Relaxed structures: SrBe2P2

In SrBe2P2, every Be atom was replaced by Mg or Zn. Each began in the structure of SrBe2P2, and the atoms and the lattice relaxed within its symmetry.

SrBe2P2 (I4/mmm), relaxed in PBEsol (VASP):
{"group": "I4/mmm", "cell": {"a": 3.649, "c": 12.296}, "sites": [["Be", "4d", 0, 0.5, 0.25], ["P", "4e", 0, 0, 0.3529], ["Sr", "2a", 0, 0, 0]]}

SrBe2P2 (I4/mmm), relaxed in SOGGA11 (VASP):
{"group": "I4/mmm", "cell": {"a": 3.751, "c": 12.561}, "sites": [["Be", "4d", 0, 0.5, 0.25], ["P", "4e", 0, 0, 0.35], ["Sr", "2a", 0, 0, 0]]}

SrBe2P2 (I4/mmm), relaxed in SCAN (VASP):
{"group": "I4/mmm", "cell": {"a": 3.671, "c": 12.461}, "sites": [["Be", "4d", 0, 0.5, 0.25], ["P", "4e", 0, 0, 0.351], ["Sr", "2a", 0, 0, 0]]}

SrBe2P2 (I4/mmm), relaxed in HSE03 (VASP):
{"group": "I4/mmm", "cell": {"a": 3.666, "c": 12.45}, "sites": [["Be", "4d", 0, 0.5, 0.25], ["P", "4e", 0, 0, 0.3512], ["Sr", "2a", 0, 0, 0]]}

SrMg2P2 (I4/mmm), relaxed in SOGGA11 (VASP):
{"group": "I4/mmm", "cell": {"a": 4.252, "c": 13.202}, "sites": [["Mg", "4d", 0, 0.5, 0.25], ["P", "4e", 0, 0, 0.3639], ["Sr", "2a", 0, 0, 0]]}

SrMg2P2 (I4/mmm), relaxed in SCAN (VASP):
{"group": "I4/mmm", "cell": {"a": 4.142, "c": 13.094}, "sites": [["Mg", "4d", 0, 0.5, 0.25], ["P", "4e", 0, 0, 0.3649], ["Sr", "2a", 0, 0, 0]]}

SrMg2P2 (I4/mmm), relaxed in HSE03 (VASP):
{"group": "I4/mmm", "cell": {"a": 4.15, "c": 13.104}, "sites": [["Mg", "4d", 0, 0.5, 0.25], ["P", "4e", 0, 0, 0.3657], ["Sr", "2a", 0, 0, 0]]}

SrZn2P2 (I4/mmm), relaxed in PBEsol (VASP):
{"group": "I4/mmm", "cell": {"a": 3.895, "c": 12.767}, "sites": [["P", "4e", 0, 0, 0.3668], ["Sr", "2a", 0, 0, 0], ["Zn", "4d", 0, 0.5, 0.25]]}

SrZn2P2 (I4/mmm), relaxed in SOGGA11 (VASP):
{"group": "I4/mmm", "cell": {"a": 4.039, "c": 13.045}, "sites": [["P", "4e", 0, 0, 0.3656], ["Sr", "2a", 0, 0, 0], ["Zn", "4d", 0, 0.5, 0.25]]}

SrZn2P2 (I4/mmm), relaxed in SCAN (VASP):
{"group": "I4/mmm", "cell": {"a": 3.914, "c": 12.978}, "sites": [["P", "4e", 0, 0, 0.3638], ["Sr", "2a", 0, 0, 0], ["Zn", "4d", 0, 0.5, 0.25]]}

SrZn2P2 (I4/mmm), relaxed in HSE03 (VASP):
{"group": "I4/mmm", "cell": {"a": 3.949, "c": 12.998}, "sites": [["P", "4e", 0, 0, 0.365], ["Sr", "2a", 0, 0, 0], ["Zn", "4d", 0, 0.5, 0.25]]}
